Relaxed structures from a DFT study of interstitial H near the interface of amorphous HfO2 on amorphous InGaZn4O7

They can include metastable forms and reference structures, such as a clean host or a free molecule. Learned potentials proposed many of the starting structures, and made any amorphous part.

A periodic cell (Ga11HHf40In11O157Zn44, charge +1), relaxed in r2SCAN:
264
Lattice="11 0 0 0 11 0 0 0 26.5684" pbc="T T T"
O 4.365 8.601 0.119
In 2.475 2.628 0.541
O 2.925 6.472 0.628
O 10.952 7.113 0.572
Zn 0.181 10.78 0.696
O 6.754 8.973 0.9
O 9.677 9.531 0.89
Zn 7.34 7.098 1.119
Zn 5.832 1.719 1.338
O 1.49 4.327 1.295
O 6.149 5.542 1.308
Zn 2.801 8.347 1.409
O 1.785 9.931 1.456
In 7.946 10.508 1.629
O 5.082 10.922 1.556
Zn 4.407 6.043 1.954
O 10.586 1.11 2.203
Zn 10.161 7.973 2.179
Zn 3.245 10.955 2.213
O 2.611 1.819 2.441
O 5.335 3.211 2.438
Zn 5.512 9.097 2.53
O 7.633 1.354 2.558
H 10.447 0.294 2.717
O 8.872 4.043 2.688
Zn 6.867 4.333 2.681
O 8.446 7.229 2.753
O 4.173 7.8 2.858
Ga 9.112 2.289 2.996
Zn 1.479 5.119 3.05
Zn 0.986 1.871 3.619
O 3.454 5.393 3.574
O 0.152 6.464 3.606
O 7.019 9.87 3.585
In 3.754 3.21 3.74
O 10.268 9.192 3.928
O 3.984 10.615 4.044
In 9.033 5.699 4.094
Zn 5.824 0.267 4.311
O 1.698 3.532 4.352
Zn 8.235 8.732 4.54
O 9.993 1.875 4.602
O 7.065 4.873 4.58
Ga 3.584 7.014 4.614
O 2.186 8.366 4.567
Ga 0.412 7.923 4.732
Zn 10.237 10.913 4.936
O 5.059 2.094 5
O 1.282 0.327 5.066
Ga 2.741 10.029 5.188
Zn 6.407 3.368 5.514
O 8.271 7.174 5.656
O 5.052 7.389 5.67
Zn 1.053 4.727 5.831
O 10.05 4.972 5.832
Zn 6.519 6.149 6.071
O 8.881 10.314 6.143
Zn 9.594 3.096 6.18
O 2.418 6.103 6.199
O 6.025 10.858 6.332
O 0.102 7.912 6.544
Ga 1.213 1.405 6.614
Zn 4.699 1.301 6.733
O 7.796 2.414 6.73
Zn 5.384 8.99 6.702
Ga 7.697 0.489 6.936
O 0.528 3.062 6.902
O 5.359 4.52 6.868
O 3.301 9.475 6.891
In 9.468 6.581 7.315
O 2.873 1.125 7.354
Zn 10.294 9.55 7.432
Zn 3.713 5.317 7.47
Zn 1.999 7.69 7.521
O 0.041 0.396 7.636
O 7.64 5.522 7.96
O 6.354 8.356 8.315
In 6.572 3.671 8.431
O 5.236 2.022 8.476
Ga 2.672 10.478 8.453
O 7.689 0.281 8.746
Zn 0.681 3.921 8.709
O 10.705 5.589 8.708
O 1.363 9.172 8.742
O 3.466 6.934 8.818
O 9.409 8.385 8.758
O 2.641 4.173 8.868
Zn 3.331 2.376 9.19
Ga 0.231 0.96 9.4
Zn 4.651 8.371 9.42
Zn 5.743 0.561 9.626
In 6.761 6.483 9.586
O 4.188 10.26 9.585
O 2.041 0.806 9.787
O 10.699 2.637 9.79
In 7.719 9.362 9.792
O 5.359 4.921 10.013
In 10.957 8.977 10.337
Zn 8.267 1.365 10.429
O 7.369 3.134 10.402
In 3.302 5.541 10.438
Ga 10.302 5.941 10.442
O 10.104 10.918 10.361
O 6.074 8.026 10.829
O 8.451 6.147 10.859
O 4.086 2.111 11.021
O 0.574 7.129 11.035
O 6.905 0.003 11.095
Zn 5.579 3.378 11.365
In 3.332 0.008 11.52
O 8.961 8.902 11.496
Zn 8.433 4.29 11.614
O 10.431 4.574 11.7
Zn 10.779 2.646 11.753
O 1.586 9.81 11.887
O 2.304 4.616 12.063
O 3.73 6.928 12.057
Zn 2.083 7.974 12.152
O 9.09 1.623 12.285
Zn 9.427 10.659 12.252
Zn 2.75 2.685 12.38
Zn 8.321 7.409 12.526
Ga 5.185 7.976 12.551
O 4.722 9.764 12.571
O 1.023 1.829 12.954
Zn 6.388 10.804 12.95
Zn 0.572 5.463 13.051
O 5.142 4.037 13.161
O 3.715 0.96 13.449
O 6.568 7.058 13.39
O 8.179 4.123 13.534
Zn 3.474 5.123 13.629
O 1.405 7.129 13.747
Zn 1.048 10.89 13.688
O 6.538 1.641 13.781
Ga 8.27 2.292 13.857
Zn 6.485 5.12 13.942
O 9.565 6.679 13.85
O 10.222 9.987 13.882
Zn 10.757 8.131 14.324
O 7.183 9.612 14.29
O 2.95 3.224 14.369
O 10.932 4.274 14.606
Zn 4.085 10.283 14.586
Hf 4.802 2.261 14.681
O 4.537 8.225 14.699
O 2.186 9.748 14.859
Hf 1.138 2.705 14.97
O 9.318 1.537 15.17
Hf 9.272 5.264 15.297
Hf 2.597 7.73 15.382
Hf 8.768 10.325 15.395
O 3.099 5.771 15.456
Hf 6.53 7.87 15.511
O 0.977 0.879 15.623
O 7.255 5.912 15.583
O 4.768 0.698 16.009
O 5.082 3.782 16.052
O 0.662 7.934 16.135
O 8.483 8.349 16.118
O 8.178 3.769 16.194
O 7.551 0.464 16.562
O 10.272 9.983 16.657
O 1.845 3.328 16.788
Hf 1.329 10.26 16.858
O 5.378 6.569 17.008
O 5.891 9.109 17.014
O 9.796 6.011 17.074
O 2.932 8.767 17.148
Hf 8.741 2.091 17.195
Hf 3.376 4.673 17.159
Hf 6.598 4.735 17.351
Hf 10.139 7.994 17.477
Hf 5.84 0.079 17.66
O 10.238 3.511 18.046
O 1.95 0.671 18.096
Hf 4.488 7.936 18.172
O 10.133 1.018 18.283
O 7.252 2.87 18.312
O 2.986 6.26 18.404
Hf 0.906 2.289 18.463
O 4.896 4.298 18.51
O 0.449 9.286 18.635
O 7.691 5.843 18.733
O 8.801 8.655 18.949
O 7.465 0.262 19.033
O 4.702 9.895 18.968
O 5.113 1.5 19.211
O 2.301 3.81 19.186
Hf 9.579 5.118 19.16
O 0.195 6.692 19.239
Hf 9.324 10.623 19.58
O 5.608 7.424 19.846
Hf 4.18 3.256 20.089
Hf 1.795 5.634 20.126
Hf 7.194 2 20.277
Hf 7.654 7.66 20.275
O 0.564 1.97 20.443
O 8.634 3.632 20.398
Hf 1.083 8.82 20.43
Hf 4.364 10.991 20.567
O 2.405 10.321 20.657
O 10.909 4.648 20.764
O 2.658 7.51 20.796
O 8.952 1.139 20.872
O 8.924 6.363 20.974
O 10.848 10.354 21.042
O 3.316 1.699 21.119
O 5.912 3.43 21.101
O 3.462 4.851 21.295
O 8.345 9.531 21.314
O 6.161 0.548 21.457
Hf 10.013 2.763 21.556
Hf 4.691 7.379 21.702
Hf 1.542 0.805 21.817
O 4.765 9.442 21.871
O 10.958 7.89 22.015
O 6.736 7.958 22.167
O 1.348 5.791 22.39
Hf 10.154 5.893 22.503
O 1.477 2.961 22.73
O 5.736 5.891 22.659
Hf 6.673 10.012 22.656
O 7.847 2.545 22.78
Hf 9.966 9.874 22.901
O 10.812 1.055 23.046
Hf 6.487 4.065 22.969
O 1.373 9.669 23.017
O 10.203 3.922 23.238
Hf 2.716 4.385 23.201
O 3.619 7.44 23.406
Hf 1.573 7.613 23.414
O 4.579 3.424 23.524
O 8.228 5.461 23.523
O 2.646 0.766 23.597
O 8.309 10.855 23.629
O 8.893 8.249 23.79
Hf 7.094 7.095 24.12
O 5.768 0.61 24.226
Hf 0.342 2.516 24.542
O 10.965 6.763 24.489
O 6.12 8.937 24.509
Hf 7.749 1.504 24.643
Hf 4.132 1.725 24.596
O 2.413 5.724 24.784
O 10.73 9.816 24.925
Hf 1.842 10.409 24.924
O 6.997 3.506 25.049
Zn 8.993 4.199 24.959
O 2.345 3.085 25.063
O 9.473 2.101 25.289
O 5.586 6.12 25.265
O 2.114 8.431 25.251
Hf 3.889 7.149 25.453
O 10.855 4.219 25.692
Hf 9.851 8.11 25.664
O 3.664 0.027 25.766
O 8.184 7.018 25.928
O 1.035 1.055 26.026
Hf 5.531 10.147 26.099
Zn 5.761 4.382 26.297
O 4.588 2.655 26.428
Hf 1.055 5.648 26.355
O 7.111 0.579 26.462

A periodic cell (Ga11HHf40In11O157Zn44, net moment 1 μB), relaxed in r2SCAN:
264
Lattice="11 0 0 0 11 0 0 0 26.5684" pbc="T T T"
O 4.385 8.619 0.138
O 10.942 7.102 0.535
O 2.943 6.474 0.667
O 9.717 9.48 0.849
In 1.433 2.495 0.869
O 6.769 8.946 0.898
Zn 7.347 7.088 1.111
Zn 0.169 10.738 1.132
O 6.177 5.537 1.292
Zn 5.9 1.792 1.44
O 1.911 9.975 1.358
O 1.266 4.466 1.476
Zn 2.881 8.355 1.499
O 5.182 10.974 1.486
In 7.985 10.481 1.591
O 10.82 1.545 2.012
Zn 4.433 5.982 1.98
Zn 3.343 0.064 2.143
Zn 10.16 7.894 2.18
O 7.788 1.435 2.26
O 2.603 1.838 2.48
O 5.339 3.267 2.51
Zn 5.548 9.116 2.525
O 8.878 4.115 2.661
Zn 6.897 4.351 2.696
Ga 9.27 2.352 2.792
O 8.414 7.249 2.766
O 4.247 7.777 2.869
Zn 1.456 5.173 3.226
O 3.44 5.406 3.599
O 0.102 6.517 3.622
O 7.05 9.953 3.565
Zn 0.965 1.841 3.728
In 3.724 3.206 3.748
O 10.268 9.182 3.874
O 4.001 10.557 3.976
In 9.027 5.708 4.116
Zn 5.793 0.237 4.378
O 1.7 3.527 4.428
O 9.951 1.873 4.51
O 2.191 8.355 4.521
Zn 8.222 8.723 4.497
O 7.071 4.881 4.603
Ga 3.602 7.017 4.625
Ga 0.405 7.959 4.748
Zn 10.156 10.934 4.727
O 5.044 2.058 5.004
O 1.273 0.292 5.077
Ga 2.746 10.023 5.15
Zn 6.382 3.36 5.489
O 8.278 7.196 5.658
O 5.059 7.382 5.689
O 10.054 4.967 5.847
Zn 1.052 4.698 5.913
Zn 9.572 3.074 6.114
Zn 6.527 6.141 6.096
O 8.888 10.354 6.079
O 2.405 6.107 6.225
O 6.012 10.844 6.367
Ga 1.19 1.356 6.63
O 0.106 7.938 6.555
O 7.78 2.412 6.718
Zn 5.372 8.98 6.726
Zn 4.688 1.316 6.756
Ga 7.7 0.494 6.916
O 0.472 3.006 6.917
O 5.352 4.499 6.869
O 3.296 9.479 6.864
In 9.473 6.577 7.318
O 2.862 1.123 7.377
Zn 10.222 9.566 7.363
Zn 3.712 5.297 7.471
Zn 2.002 7.678 7.532
O 0.075 0.326 7.684
O 7.638 5.527 7.95
O 6.359 8.343 8.328
In 6.599 3.649 8.409
Ga 2.678 10.466 8.449
O 5.233 2.019 8.498
O 7.713 0.272 8.732
Zn 0.648 3.892 8.711
O 10.699 5.581 8.729
O 9.419 8.394 8.743
O 3.484 6.908 8.826
O 1.453 9.111 8.815
O 2.611 4.154 8.869
Zn 3.325 2.367 9.197
Ga 0.24 0.938 9.425
Zn 4.643 8.361 9.414
Zn 5.765 0.534 9.596
In 6.74 6.458 9.587
O 4.204 10.256 9.581
O 2.046 0.788 9.812
O 10.677 2.61 9.811
In 7.722 9.345 9.78
O 5.343 4.903 10.027
In 10.955 8.95 10.301
Zn 8.28 1.368 10.407
O 7.375 3.129 10.412
In 3.286 5.519 10.431
O 10.112 10.891 10.38
Ga 10.288 5.925 10.461
O 6.053 8.005 10.837
O 8.433 6.132 10.876
O 4.064 2.113 11.041
O 0.55 7.118 11.076
O 6.919 10.993 11.085
Zn 5.574 3.363 11.347
In 3.336 0.001 11.508
O 8.943 8.874 11.497
Zn 8.417 4.28 11.634
O 10.416 4.566 11.731
Zn 10.773 2.64 11.765
O 1.594 9.813 11.926
O 2.28 4.609 12.076
O 3.713 6.887 12.11
Zn 2.073 7.969 12.16
Zn 9.405 10.639 12.228
O 9.089 1.613 12.29
Zn 2.74 2.687 12.392
Zn 8.293 7.39 12.53
Ga 5.174 7.959 12.529
O 4.706 9.745 12.585
Zn 6.379 10.787 12.923
O 1.016 1.847 12.987
Zn 0.583 5.461 13.054
O 5.148 4.015 13.162
O 6.531 7.042 13.416
O 3.713 0.954 13.46
O 8.187 4.123 13.574
Zn 3.504 5.156 13.579
Zn 1.046 10.887 13.673
O 6.545 1.617 13.781
Ga 8.271 2.287 13.847
O 1.379 7.147 13.772
O 9.53 6.689 13.887
O 10.203 10.001 13.873
Zn 6.48 5.098 13.969
Zn 10.736 8.148 14.299
O 7.142 9.6 14.286
O 2.96 3.231 14.407
O 10.944 4.301 14.647
Zn 4.072 10.276 14.588
Hf 4.809 2.245 14.662
O 4.5 8.239 14.755
O 2.169 9.759 14.892
Hf 1.143 2.719 14.985
O 9.302 1.547 15.183
Hf 9.278 5.276 15.331
O 3.114 5.784 15.408
Hf 2.563 7.739 15.408
Hf 8.727 10.35 15.352
Hf 6.488 7.858 15.513
O 0.965 0.894 15.625
O 7.255 5.91 15.612
O 4.759 0.706 16.023
O 5.127 3.783 16.026
O 0.623 7.974 16.149
O 8.452 8.367 16.106
O 8.204 3.784 16.251
O 7.522 0.479 16.537
O 10.221 10.031 16.622
O 1.846 3.334 16.828
Hf 1.287 10.293 16.857
O 5.358 6.557 17.019
O 5.865 9.101 17.016
Hf 3.407 4.649 17.07
O 9.804 6.04 17.132
Hf 8.73 2.073 17.213
O 2.87 8.775 17.199
Hf 6.595 4.723 17.366
Hf 10.061 8.054 17.432
Hf 5.835 0.066 17.651
O 1.939 0.691 18.098
O 10.255 3.521 18.079
Hf 4.441 7.924 18.181
O 10.148 1.043 18.305
O 7.242 2.861 18.332
O 2.955 6.204 18.297
Hf 0.914 2.307 18.517
O 4.876 4.253 18.491
O 0.286 9.4 18.649
O 7.676 5.827 18.761
O 8.73 8.663 18.911
O 7.491 0.276 18.998
O 4.715 9.877 18.966
O 5.084 1.488 19.216
Hf 9.561 5.106 19.184
O 2.3 3.77 19.278
O 0.297 6.84 19.354
Hf 9.359 10.598 19.552
O 5.619 7.404 19.81
Hf 4.181 3.222 20.079
Hf 1.858 5.665 20.073
Hf 7.196 1.97 20.293
Hf 7.647 7.645 20.255
O 8.624 3.638 20.396
Hf 1.046 8.743 20.352
O 0.622 1.983 20.531
O 2.767 7.584 20.561
O 2.383 10.282 20.557
Hf 4.344 10.959 20.555
O 8.972 1.109 20.844
O 10.934 4.651 20.753
O 9.001 6.404 20.921
O 5.897 3.401 21.111
O 3.62 5.061 21.147
O 10.869 10.334 21.065
O 3.319 1.647 21.199
O 8.333 9.499 21.288
O 6.163 0.489 21.417
Hf 9.996 2.719 21.563
Hf 4.672 7.372 21.632
Hf 1.57 0.675 21.827
O 4.705 9.422 21.888
O 6.703 7.928 22.129
O 10.934 7.995 22.075
O 1.421 5.971 22.288
Hf 10.251 5.881 22.431
O 7.858 2.51 22.692
O 5.676 5.859 22.658
Hf 6.615 9.982 22.666
Hf 9.853 9.861 22.847
Hf 6.582 4.085 22.937
O 10.854 1.203 22.955
O 1.866 3.391 23.022
O 1.664 9.742 23.032
Hf 3.118 4.822 23.137
O 10.311 3.902 23.231
O 3.539 7.224 23.343
O 8.273 5.5 23.384
Hf 1.514 7.726 23.47
O 8.26 10.911 23.537
O 4.687 3.494 23.649
O 2.308 1.043 23.799
O 8.785 8.301 23.801
Hf 7.085 7.068 24.1
O 5.723 0.597 24.194
Hf 0.666 2.549 24.404
O 10.938 6.712 24.461
O 6.04 8.878 24.478
Hf 7.572 1.482 24.609
O 10.775 9.655 24.721
Hf 4.043 1.908 24.843
Zn 9.162 4.227 24.908
O 2.455 5.667 24.883
O 7.279 3.6 24.966
Hf 1.824 10.442 25.036
O 9.517 1.974 25.192
O 5.574 6.106 25.248
O 2.149 8.415 25.278
Hf 3.888 7.163 25.495
Hf 9.83 8.09 25.644
O 3.672 0.033 25.719
O 2.436 2.903 25.651
O 10.977 4.072 25.735
H 9.895 1.433 25.9
O 8.188 6.944 25.892
O 0.75 0.903 26.044
Hf 5.558 10.161 26.069
O 7.323 0.326 26.27
O 5.237 2.547 26.295
Zn 5.957 4.393 26.259
Hf 1.092 5.629 26.423

A periodic cell (Ga11HHf40In11O157Zn44, charge -1), relaxed in r2SCAN:
264
Lattice="11 0 0 0 11 0 0 0 26.5684" pbc="T T T"
O 4.389 8.611 0.117
O 10.94 7.094 0.529
O 2.945 6.465 0.659
O 9.719 9.474 0.84
In 1.441 2.496 0.873
O 6.765 8.945 0.9
Zn 7.345 7.086 1.113
Zn 0.16 10.744 1.135
O 6.175 5.536 1.281
O 1.922 9.982 1.258
Zn 5.894 1.789 1.448
O 1.268 4.466 1.472
Zn 2.889 8.359 1.491
O 5.181 10.971 1.474
In 7.99 10.473 1.599
O 10.814 1.548 1.997
Zn 4.432 5.971 1.983
Zn 3.339 0.058 2.129
O 7.784 1.437 2.241
Zn 10.157 7.887 2.183
O 2.6 1.826 2.48
O 5.319 3.276 2.489
Zn 5.55 9.113 2.543
O 8.87 4.117 2.645
Zn 6.887 4.346 2.694
Ga 9.262 2.355 2.788
O 8.41 7.247 2.757
O 4.241 7.774 2.852
Zn 1.449 5.173 3.228
O 3.436 5.402 3.592
O 0.096 6.521 3.608
O 7.05 9.955 3.565
Zn 0.957 1.839 3.73
In 3.721 3.203 3.758
O 10.271 9.183 3.861
O 4.002 10.544 3.957
In 9.02 5.708 4.111
Zn 5.791 0.242 4.38
O 1.689 3.529 4.416
O 9.947 1.873 4.5
O 2.19 8.356 4.5
Zn 8.225 8.74 4.522
O 7.064 4.88 4.593
Ga 3.593 7.006 4.629
Ga 0.405 7.96 4.741
Zn 10.16 10.934 4.724
O 5.048 2.055 4.998
O 1.274 0.288 5.071
Ga 2.749 10.019 5.144
Zn 6.39 3.357 5.496
O 8.279 7.193 5.654
O 5.068 7.385 5.663
O 10.057 4.966 5.84
Zn 1.055 4.697 5.909
Zn 9.576 3.072 6.113
Zn 6.526 6.139 6.096
O 8.888 10.337 6.069
O 2.415 6.107 6.211
O 6.011 10.839 6.365
Ga 1.195 1.353 6.628
O 0.114 7.935 6.55
O 7.787 2.404 6.714
Zn 5.374 8.973 6.716
Zn 4.693 1.321 6.758
Ga 7.704 0.486 6.908
O 0.476 3.004 6.914
O 5.359 4.497 6.872
O 3.294 9.466 6.858
In 9.479 6.572 7.314
O 2.865 1.112 7.373
Zn 10.23 9.562 7.359
Zn 3.71 5.284 7.469
Zn 2.007 7.676 7.529
O 0.072 0.327 7.681
O 7.652 5.519 7.943
O 6.364 8.333 8.317
In 6.617 3.636 8.406
Ga 2.685 10.461 8.447
O 5.233 2.015 8.506
O 7.718 0.264 8.727
Zn 0.65 3.889 8.707
O 10.71 5.582 8.733
O 9.429 8.393 8.743
O 3.48 6.902 8.821
O 1.458 9.11 8.818
O 2.614 4.147 8.87
Zn 3.329 2.362 9.201
Ga 0.245 0.937 9.423
Zn 4.647 8.353 9.393
Zn 5.777 0.519 9.584
In 6.744 6.446 9.577
O 4.21 10.248 9.583
O 2.052 0.785 9.813
O 10.681 2.608 9.816
In 7.726 9.336 9.772
O 5.343 4.9 10.041
In 10.956 8.945 10.298
Zn 8.289 1.366 10.402
O 7.38 3.123 10.426
In 3.287 5.514 10.43
O 10.121 10.892 10.386
Ga 10.293 5.92 10.464
O 6.058 8.004 10.825
O 8.437 6.13 10.881
O 4.059 2.113 11.056
O 0.55 7.116 11.092
O 6.93 10.991 11.087
Zn 5.575 3.359 11.346
In 3.348 0 11.508
O 8.947 8.872 11.502
Zn 8.421 4.276 11.636
O 10.418 4.564 11.742
Zn 10.778 2.636 11.766
O 1.607 9.816 11.943
O 2.279 4.612 12.091
O 3.719 6.879 12.131
Zn 2.08 7.967 12.158
Zn 9.402 10.636 12.227
O 9.096 1.612 12.3
Zn 2.737 2.69 12.397
Zn 8.296 7.384 12.525
Ga 5.186 7.957 12.502
O 4.713 9.739 12.599
Zn 6.387 10.785 12.921
O 1.017 1.849 13.004
Zn 0.597 5.463 13.052
O 5.156 4.008 13.176
O 6.529 7.051 13.421
O 3.72 0.95 13.476
O 8.196 4.127 13.588
Zn 3.517 5.163 13.577
Zn 1.053 10.887 13.67
O 6.553 1.612 13.795
Ga 8.276 2.287 13.848
O 1.38 7.157 13.78
O 9.525 6.697 13.898
O 10.205 10.008 13.881
Zn 6.486 5.103 13.966
Zn 10.736 8.154 14.294
O 7.138 9.604 14.302
O 2.966 3.232 14.419
Zn 4.077 10.275 14.594
Hf 4.815 2.245 14.665
O 10.953 4.309 14.661
O 4.496 8.251 14.795
O 2.168 9.771 14.91
Hf 1.148 2.724 14.992
O 9.303 1.554 15.193
Hf 9.281 5.277 15.331
O 3.117 5.789 15.413
Hf 2.562 7.744 15.414
Hf 8.729 10.355 15.355
Hf 6.488 7.862 15.515
O 0.961 0.906 15.648
O 7.255 5.914 15.616
O 4.766 0.711 16.038
O 5.133 3.784 16.037
O 8.453 8.371 16.111
O 0.62 7.984 16.154
O 8.209 3.791 16.266
O 7.527 0.481 16.547
O 10.216 10.038 16.632
O 1.855 3.338 16.84
Hf 1.283 10.295 16.863
O 5.359 6.551 17.028
O 5.875 9.097 17.032
Hf 3.416 4.651 17.068
O 9.805 6.042 17.137
Hf 8.736 2.075 17.219
O 2.862 8.772 17.216
Hf 6.598 4.724 17.37
Hf 10.057 8.057 17.431
Hf 5.84 0.065 17.659
O 1.945 0.685 18.112
O 10.263 3.523 18.084
Hf 4.442 7.924 18.183
O 10.152 1.046 18.314
O 7.245 2.859 18.339
O 2.958 6.198 18.304
Hf 0.922 2.303 18.521
O 4.88 4.253 18.499
O 0.28 9.4 18.657
O 7.679 5.829 18.77
O 8.729 8.661 18.914
O 7.496 0.274 19.006
O 4.713 9.876 18.971
O 5.086 1.485 19.222
Hf 9.569 5.106 19.187
O 2.303 3.762 19.293
O 0.302 6.837 19.358
Hf 9.364 10.595 19.558
O 5.62 7.402 19.812
Hf 4.185 3.217 20.082
Hf 1.862 5.66 20.076
Hf 7.203 1.969 20.3
Hf 7.65 7.638 20.255
O 8.631 3.637 20.398
Hf 1.049 8.739 20.356
O 0.63 1.977 20.537
O 2.77 7.581 20.568
O 2.387 10.276 20.569
Hf 4.348 10.955 20.562
O 8.979 1.108 20.847
O 10.94 4.647 20.754
O 9.008 6.403 20.925
O 5.901 3.399 21.114
O 10.876 10.332 21.072
O 3.325 1.641 21.211
O 3.625 5.057 21.152
O 8.342 9.497 21.289
O 6.169 0.485 21.417
Hf 10.005 2.718 21.564
Hf 4.676 7.367 21.634
Hf 1.576 0.669 21.84
O 4.712 9.418 21.891
O 6.71 7.926 22.126
O 10.943 7.993 22.073
O 1.425 5.963 22.289
Hf 10.254 5.879 22.439
O 5.69 5.858 22.649
O 7.86 2.507 22.689
Hf 6.626 9.979 22.665
Hf 6.586 4.083 22.94
Hf 9.862 9.861 22.855
O 10.853 1.197 22.958
O 1.864 3.372 23.018
O 1.67 9.737 23.047
Hf 3.108 4.805 23.137
O 10.315 3.898 23.231
O 3.546 7.22 23.344
O 8.28 5.497 23.385
Hf 1.521 7.722 23.47
O 8.268 10.913 23.535
O 4.688 3.49 23.644
O 2.304 1.031 23.812
O 8.793 8.298 23.797
Hf 7.091 7.067 24.099
O 5.73 0.593 24.182
Hf 0.667 2.531 24.415
O 10.938 6.708 24.453
O 6.059 8.878 24.472
Hf 7.567 1.476 24.611
O 10.777 9.654 24.727
Hf 4.046 1.902 24.838
Zn 9.166 4.216 24.908
O 2.453 5.656 24.875
O 7.279 3.599 24.963
Hf 1.832 10.43 25.07
O 9.516 1.985 25.192
O 5.579 6.096 25.236
O 2.144 8.394 25.283
Hf 3.89 7.147 25.493
Hf 9.832 8.089 25.647
O 3.689 0.027 25.709
O 2.447 2.901 25.65
O 10.984 4.066 25.733
O 8.186 6.947 25.889
O 0.755 0.913 26.037
H 9.852 1.504 25.96
Hf 5.569 10.153 26.071
O 7.339 0.313 26.261
O 5.253 2.53 26.282
Zn 5.96 4.384 26.263
Hf 1.096 5.627 26.423
